Relaxed structures from a DFT study of the aqueous equilibrium [Hf(OH)3(H2O)4]⁺ ⇌ [Hf(OH)4(H2O)2] + H2O + H⁺

They can include metastable forms and fragments. Learned potentials proposed many of the starting structures.

A dissolved species (9 H, 1 Hf and 6 O atoms, charge +1, singlet), relaxed in B3LYP-D4 in a continuum of water:
16
pbc="F F F"
Hf -0.029 -0.609 0.411
O -1.141 1.358 0.819
O 1.267 -1.939 -0.311
O 1.606 0.941 -0.061
O 0.421 -0.663 2.347
O -1.73 -1.637 0.446
O -0.607 0.012 -1.727
H -0.864 1.906 1.572
H -1.348 1.968 0.092
H 1.376 -2.226 -1.228
H 1.396 1.882 -0.177
H 2.299 0.726 -0.707
H 1.161 -0.27 2.828
H -2.087 -2.279 -0.182
H -0.173 0.769 -2.154
H -1.548 0.061 -1.966

A dissolved species (11 H, 1 Hf and 7 O atoms, charge +1, singlet), relaxed in B3LYP-D4 in a continuum of water:
19
pbc="F F F"
Hf 0.039 -0.389 0.219
O -1.225 -1.705 -1.164
O -0.067 -2.147 1.236
O 0.976 1.783 0.394
O 1.175 -0.107 2.182
O 1.713 -0.717 -0.865
O -0.56 0.747 -1.773
O -1.595 0.583 0.91
H 0.943 -0.726 2.894
H -1.14 1.515 -1.647
H 1.675 1.978 -0.252
H -1.625 -1.23 -1.912
H 2.153 -0.147 -1.509
H -1.938 1.458 0.687
H -0.342 -2.973 0.817
H 0.328 2.501 0.306
H -1.917 -2.269 -0.783
H 1.221 0.783 2.568
H 0.186 1.062 -2.308

A dissolved species (13 H, 1 Hf and 8 O atoms, charge +1, singlet), relaxed in B3LYP-D4 in a continuum of water:
22
pbc="F F F"
Hf -0.052 0.298 -0.023
O -2.104 0.333 0.138
O 0.315 2.274 0.317
O -0.055 -1.87 0.824
O -0.617 0.331 2.285
O -0.858 -1.227 -1.743
O 1.601 -0.167 -1.171
O 1.883 0.19 1.386
O -0.636 1.44 -1.989
H -1.566 0.539 2.328
H -2.669 0.29 -0.644
H -1.651 -1.735 -1.504
H 0.1 -1.957 1.779
H -0.761 0.829 -2.734
H 1.537 -0.249 -2.132
H 1.902 -0.451 2.115
H 0.839 2.504 1.096
H -0.21 -1.878 -2.056
H -0.171 0.999 2.83
H 0.544 -2.5 0.392
H 2.596 -0.077 0.78
H 0.031 2.085 -2.275

A dissolved species (7 H, 1 Hf and 5 O atoms, charge +1, singlet), relaxed in B3LYP-D4 in a continuum of water:
13
pbc="F F F"
Hf -0.064 0.007 0.053
O 1.313 -0.882 1.566
O -1.637 -1.074 0.562
O -1.076 1.127 -1.587
O -0.034 1.69 1.101
O 1.129 -0.757 -1.328
H 1.116 -0.794 2.515
H 1.655 -1.783 1.429
H -1.861 -1.934 0.176
H -1.825 1.714 -1.386
H -1.279 0.683 -2.428
H 0.625 2.397 1.036
H 1.94 -0.394 -1.71

A dissolved species with 12 outer waters (33 H, 1 Hf and 18 O atoms, charge +1, singlet), relaxed in B3LYP-D4 in a continuum of water:
52
pbc="F F F"
Hf 1.012 -1.181 0.618
O 0.519 0.598 1.901
O 1.748 -2.503 -0.649
O 2.909 -0.049 0.333
O 1.494 -2.088 2.336
O -0.962 -1.753 0.522
O 0.33 0.348 -1.005
H 0.036 0.391 2.758
H 0.023 1.365 1.518
H 2.123 -2.532 -1.55
H 3.033 0.896 0.631
H 3.397 -0.148 -0.535
H 1.229 -1.818 3.226
H -1.284 -2.188 -0.295
H 0.732 1.253 -0.978
H -0.645 0.51 -0.9
O 4.196 -0.337 -1.984
H 4.218 0.492 -2.488
H 3.674 -0.965 -2.541
O -1.129 2.618 1.041
H -1.717 1.984 0.57
H -1.536 2.761 1.924
O -3.877 -0.751 -2.137
H -3.923 -0.367 -3.026
H -3.212 -1.477 -2.204
O 2.627 -2.157 -3.293
H 1.73 -1.807 -3.517
H 2.874 -2.771 -4.001
O 1.023 2.955 -0.608
H 0.234 3.06 -0.026
H 0.945 3.631 -1.298
O -0.951 0.146 4.045
H -1.473 0.975 3.996
H -1.534 -0.561 3.672
O -2.339 -1.888 2.829
H -1.881 -1.879 1.944
H -3.267 -1.687 2.636
O -2.19 2.67 3.631
H -1.878 3.362 4.236
H -3.158 2.716 3.68
O -2.287 0.522 -0.28
H -2.922 0.204 -0.965
H -1.979 -0.299 0.176
O 0.117 -1.101 -3.373
H -0.203 -0.558 -4.109
H 0.245 -0.481 -2.618
O -1.819 -2.585 -2.059
H -1.124 -2.153 -2.612
H -1.885 -3.497 -2.38
O 3.23 2.529 0.936
H 3.03 2.762 1.856
H 2.449 2.834 0.415

A dissolved species with 12 outer waters (33 H, 1 Hf and 18 O atoms, charge +1, singlet), relaxed in B3LYP-D4 in a continuum of water:
52
pbc="F F F"
Hf -1.104 -0.437 0.372
O -1.477 1.726 0.878
O -0.54 -2.148 -0.575
O 0.887 0.403 -0.116
O -0.504 -0.921 2.219
O -3.077 -0.89 0.58
O -1.578 0.428 -1.733
H -1.026 2.07 1.701
H -1.227 2.341 0.145
H -0.374 -2.136 -1.536
H 1.424 0.914 0.542
H 1.403 0.283 -0.963
H 0.451 -1.037 2.428
H -3.28 -1.843 0.515
H -1.302 1.381 -1.809
H -2.564 0.403 -1.88
O 1.878 2.821 -2.194
H 2.086 3.273 -3.026
H 2.066 1.869 -2.36
O -4.242 0.22 -1.614
H -3.992 -0.237 -0.768
H -4.658 -0.463 -2.162
O -0.73 2.955 -1.455
H 0.225 2.972 -1.732
H -1.156 3.712 -1.883
O -2.727 -3.775 0.035
H -3.14 -4.088 -0.783
H -1.912 -3.302 -0.258
O 2.254 -1.049 2.605
H 2.66 -1.244 3.462
H 2.381 -0.084 2.451
O 3.821 -1.823 -1.381
H 4.098 -2.547 -1.963
H 3.175 -2.231 -0.744
O -0.174 2.503 3.079
H -0.524 1.834 3.729
H -0.336 3.378 3.463
O -1.097 0.412 4.488
H -0.982 -0.144 3.67
H -2.053 0.44 4.646
O 2.173 0.068 -2.415
H 1.459 -0.426 -2.882
H 2.839 -0.613 -2.139
O 2.136 1.615 1.921
H 2.835 2.281 1.839
H 1.386 2.046 2.401
O 2.014 -2.797 0.406
H 2.131 -2.215 1.187
H 1.107 -2.593 0.075
O -0.062 -1.258 -3.309
H -0.352 -1.438 -4.216
H -0.702 -0.609 -2.94

A dissolved species with 12 outer waters (33 H, 1 Hf and 18 O atoms, charge +1, singlet), relaxed in B3LYP-D4 in a continuum of water:
52
pbc="F F F"
Hf -0.961 -1.418 -1.426
O -1.379 0.475 -0.23
O -0.619 -2.798 -2.833
O 0.928 -0.223 -1.956
O 0.156 -2.228 0.05
O -2.761 -2.039 -0.8
O -1.741 -0.138 -3.142
H -0.597 0.902 0.235
H -1.789 1.206 -0.751
H -0.813 -2.767 -3.779
H 0.881 0.772 -1.884
H 1.715 -0.512 -1.42
H 1.125 -2.101 0.051
H -3.229 -1.674 -0.036
H -1.077 -0.105 -3.881
H -1.935 0.806 -2.913
O -0.735 -2.215 2.588
H -0.405 -2.29 1.652
H -0.973 -3.123 2.882
O -1.938 2.347 -2.119
H -0.988 2.618 -2.071
H -2.468 3.145 -2.258
O 2.653 0.299 1.952
H 3.418 0.739 2.352
H 2.096 -0.038 2.71
O 0.417 -0.207 -4.769
H 0.904 -0.247 -3.921
H 0.696 0.625 -5.181
O -0.87 1.665 3.395
H -1.59 1.062 3.07
H -1.294 2.31 3.98
O 0.724 2.442 -1.677
H 0.753 2.475 -0.697
H 1.464 3.005 -2.011
O 0.936 -0.462 3.873
H 0.372 -1.165 3.467
H 0.356 0.33 3.866
O -2.556 -0.172 2.285
H -1.99 -0.966 2.451
H -2.336 0.065 1.362
O 0.541 1.813 1.024
H 0.063 1.965 1.872
H 1.353 1.316 1.284
O 2.785 -1.206 -0.282
H 2.864 -0.674 0.55
H 3.674 -1.524 -0.498
O -1.414 -4.777 3.439
H -2.376 -4.903 3.478
H -1.111 -4.955 4.344
O 2.753 3.949 -2.734
H 2.685 4.897 -2.538
H 3.632 3.696 -2.406

A dissolved species with 12 outer waters (33 H, 1 Hf and 18 O atoms, charge +1, singlet), relaxed in B3LYP-D4 in a continuum of water:
52
pbc="F F F"
Hf -0.886 0.027 1.155
O -2.378 1.71 1.236
O 0.653 -1.267 0.702
O 0.351 1.546 -0.004
O -0.015 0.847 2.826
O -2.039 -1.268 2.045
O -1.882 -0.214 -0.796
H -2.342 2.219 2.086
H -2.434 2.362 0.476
H 1.548 -0.919 0.838
H 1.16 1.822 0.506
H 0.657 1.295 -0.914
H 0.741 1.447 2.687
H -2.649 -1.909 2.417
H -1.81 0.47 -1.525
H -1.885 -1.109 -1.247
O -1.686 -2.545 -2.041
H -0.71 -2.417 -2.161
H -2.064 -2.519 -2.933
O -2.538 3.334 -0.859
H -2.142 2.794 -1.586
H -1.965 4.112 -0.778
O 1.075 -3.937 0.909
H 1.535 -4.109 1.743
H 0.885 -2.962 0.912
O -2.986 1.127 -5.005
H -2.718 0.333 -5.494
H -2.91 1.847 -5.652
O -1.559 1.58 -2.713
H -2.027 1.409 -3.566
H -0.604 1.397 -2.858
O 2.355 2.083 1.674
H 2.902 1.274 1.851
H 2.969 2.831 1.638
O 0.933 -1.858 -1.948
H 0.814 -1.642 -0.986
H 1.571 -2.609 -1.941
O 3.623 -0.228 2.322
H 2.938 -0.629 2.914
H 3.778 -0.88 1.623
O 1.065 0.794 -2.521
H 1.149 -0.191 -2.454
H 1.894 1.118 -2.904
O 2.478 -4.109 -1.454
H 2.067 -4.121 -0.553
H 3.423 -3.96 -1.299
O -1.908 2.597 3.753
H -1.515 3.476 3.866
H -1.143 1.988 3.594
O 1.578 -1.105 3.932
H 0.929 -0.426 3.617
H 1.721 -0.907 4.87

A dissolved species with 12 outer waters (35 H, 1 Hf and 19 O atoms, charge +1, singlet), relaxed in B3LYP-D4 in a continuum of water:
55
pbc="F F F"
Hf -1.048 -0.901 0.112
O -2.317 -2.456 -0.974
O -0.628 -2.67 1.093
O -0.448 1.291 -0.007
O -0.068 -0.355 2.046
O 0.584 -1.17 -1.148
O -1.968 -0.059 -1.88
O -2.798 -0.214 0.934
H 0.641 -0.962 2.37
H -2.647 0.649 -1.716
H 0.32 1.669 -0.502
H -2.565 -2.13 -1.854
H 0.673 -0.6 -1.935
H -3.495 0.203 0.407
H -0.774 -3.517 0.646
H -1.091 2.022 0.157
H -1.938 -3.376 -1.081
H 0.174 0.582 2.292
H -1.269 0.341 -2.447
O -2.326 3.166 0.596
H -2.486 2.806 1.508
H -2.144 4.112 0.693
O 1.717 -2.399 2.391
H 0.904 -2.72 1.919
H 2.291 -2.087 1.658
O 0.3 0.788 -3.201
H 0.552 0.847 -4.134
H 0.851 1.443 -2.714
O 3.247 2.03 2.725
H 3.7 2.87 2.896
H 3.461 1.805 1.787
O 1.645 2.324 -1.371
H 1.691 3.291 -1.352
H 2.447 1.998 -0.884
O -2.614 1.697 2.853
H -2.652 0.923 2.226
H -1.712 1.678 3.211
O 2.946 -1.303 0.1
H 2.076 -1.267 -0.395
H 3.511 -1.901 -0.411
O 3.673 1.289 0.103
H 3.487 0.31 0.085
H 4.576 1.393 -0.233
O 0.536 2.116 2.851
H 0.256 2.715 2.141
H 1.529 2.144 2.83
O 1.186 -3.664 -2.013
H 1.25 -3.623 -2.979
H 0.965 -2.736 -1.726
O -1.059 -4.775 -1.021
H -1.399 -5.539 -1.51
H -0.216 -4.501 -1.472
O -3.838 1.75 -1.197
H -4.31 2.272 -1.863
H -3.382 2.4 -0.613

A dissolved species with 12 outer waters (35 H, 1 Hf and 19 O atoms, charge +1, singlet), relaxed in B3LYP-D4 in a continuum of water:
55
pbc="F F F"
Hf 0.203 -0.616 -0.016
O -0.647 -2.202 -1.37
O 0.04 -2.341 1.158
O 0.853 1.576 0.06
O 0.779 -0.041 2.072
O 2.138 -1 -0.607
O 0.004 0.227 -2.169
O -1.732 0.139 0.247
H 0.623 -0.667 2.819
H -0.747 0.877 -2.237
H 1.712 1.905 -0.306
H -0.884 -2.046 -2.316
H 2.418 -1.907 -0.376
H -2.171 0.555 -0.514
H -0.566 -3.047 0.884
H 0.186 2.287 -0.1
H -1.3 -2.847 -0.987
H 0.673 0.885 2.427
H 0.808 0.691 -2.538
O -1.083 3.494 -0.238
H -1.572 3.255 0.587
H -0.876 4.439 -0.178
O 2.421 -3.641 0.65
H 3.003 -3.556 1.42
H 1.566 -3.229 0.932
O -3.585 -1.645 1.084
H -2.902 -0.97 0.82
H -3.58 -1.646 2.053
O 0.334 -2.137 3.771
H -0.526 -2.116 4.217
H 0.136 -2.401 2.828
O -2.283 -3.769 0.03
H -2.86 -4.427 -0.386
H -2.877 -3.08 0.431
O 2.148 1.412 -3.245
H 2.593 1.895 -2.509
H 1.903 2.093 -3.89
O 4.412 0.26 0.006
H 3.56 -0.229 -0.188
H 4.495 0.253 0.971
O -2.137 2.206 1.898
H -3.032 2.206 2.267
H -2.043 1.366 1.362
O 3.209 2.439 -0.948
H 3.569 3.304 -0.702
H 3.805 1.746 -0.552
O -1.04 -1.613 -4.011
H -0.655 -0.776 -3.68
H -1.949 -1.387 -4.264
O -2.121 1.862 -2.143
H -2.48 2.246 -2.957
H -1.83 2.617 -1.579
O 0.29 2.382 3.117
H -0.649 2.401 2.812
H 0.245 2.32 4.083

A dissolved species with 12 outer waters (35 H, 1 Hf and 19 O atoms, charge +1, singlet), relaxed in B3LYP-D4 in a continuum of water:
55
pbc="F F F"
Hf -0.578 -0.716 0.336
O -2.152 -1.921 -0.783
O -0.275 -2.658 0.975
O 0.087 1.455 0.659
O 0.852 -0.609 2.068
O 0.989 -0.88 -1.044
O -1.45 0.483 -1.443
O -2.142 -0.115 1.501
H 1.407 -1.413 2.213
H -2.229 1.08 -1.303
H 0.889 1.81 0.201
H -2.443 -1.446 -1.578
H 1.108 -0.192 -1.722
H -2.149 0.657 2.105
H -0.628 -3.406 0.471
H -0.608 2.154 0.579
H -1.904 -2.85 -1.068
H 1.433 0.178 2.265
H -0.764 0.99 -1.944
O -1.202 -4.302 -1.368
H -1.669 -4.909 -1.961
H -0.377 -4.017 -1.846
O -4.648 0.075 0.619
H -3.721 -0.09 0.962
H -4.884 -0.728 0.13
O -3.638 2.001 -0.953
H -4.159 1.329 -0.435
H -4.208 2.312 -1.672
O -1.87 3.337 0.608
H -1.704 4.256 0.353
H -2.578 2.998 0.007
O 2.604 1.317 2.695
H 2.231 2.208 2.623
H 3.246 1.248 1.948
O 3.404 -1.569 -0.171
H 2.502 -1.329 -0.538
H 3.869 -2.023 -0.89
O 4.174 0.937 0.467
H 4.009 -0.009 0.207
H 5.13 1.081 0.402
O 1.052 -3.236 -2.397
H 1.018 -3.024 -3.341
H 1.024 -2.357 -1.931
O 0.725 1.511 -2.678
H 1.332 1.998 -2.072
H 0.842 1.892 -3.56
O 2.208 -3.004 1.936
H 2.76 -2.641 1.209
H 1.308 -3.092 1.526
O 2.246 2.49 -0.644
H 2.417 3.423 -0.443
H 3.031 1.987 -0.31
O -2.291 2.221 3.099
H -1.496 2.344 3.639
H -2.134 2.761 2.292

A dissolved species with 12 outer waters (35 H, 1 Hf and 19 O atoms, charge +1, singlet), relaxed in B3LYP-D4 in a continuum of water:
55
pbc="F F F"
Hf 0.78 -0.07 -0.367
O -0.305 -1.28 -1.901
O 0.345 -1.835 0.63
O 1.768 2.029 -0.042
O 1.375 0.246 1.763
O 2.678 -0.668 -0.945
O 0.831 0.985 -2.437
O -0.967 1.034 -0.084
H 1.175 -0.386 2.503
H 0.406 1.864 -2.396
H 2.687 2.054 -0.403
H -0.885 -0.791 -2.548
H 3.032 -1.473 -0.541
H -1.82 0.721 -0.454
H -0.114 -2.552 0.162
H 1.259 2.748 -0.472
H -0.82 -2.08 -1.615
H 1.284 1.155 2.154
H 1.703 1.13 -2.899
O -3.48 -2.082 0.588
H -4.291 -2.469 0.951
H -2.908 -1.841 1.367
O -1.673 1.438 2.439
H -1.44 1.352 1.466
H -2.516 1.914 2.47
O -1.655 -1.389 2.47
H -1.739 -0.413 2.552
H -0.921 -1.517 1.815
O 0.894 -1.377 3.898
H -0.057 -1.509 3.716
H 1.331 -2.155 3.482
O 4.191 1.468 -1.154
H 5.063 1.455 -0.731
H 3.789 0.557 -1.035
O 3.174 1.441 -3.679
H 3.727 1.574 -2.874
H 3.167 2.298 -4.132
O -1.581 -3.386 -0.869
H -1.872 -4.136 -1.408
H -2.378 -3.047 -0.391
O -2.164 -0.1 -3.423
H -2.739 0.036 -2.632
H -1.933 0.791 -3.726
O 2.092 -3.177 2.179
H 1.828 -4.109 2.166
H 1.473 -2.72 1.546
O -3.465 0.121 -1.023
H -3.581 -0.679 -0.451
H -4.234 0.685 -0.855
O 0.754 2.528 3.069
H 0.883 3.355 2.58
H -0.195 2.29 2.928
O -0.312 3.308 -1.32
H -0.759 2.582 -0.805
H -0.888 4.084 -1.283
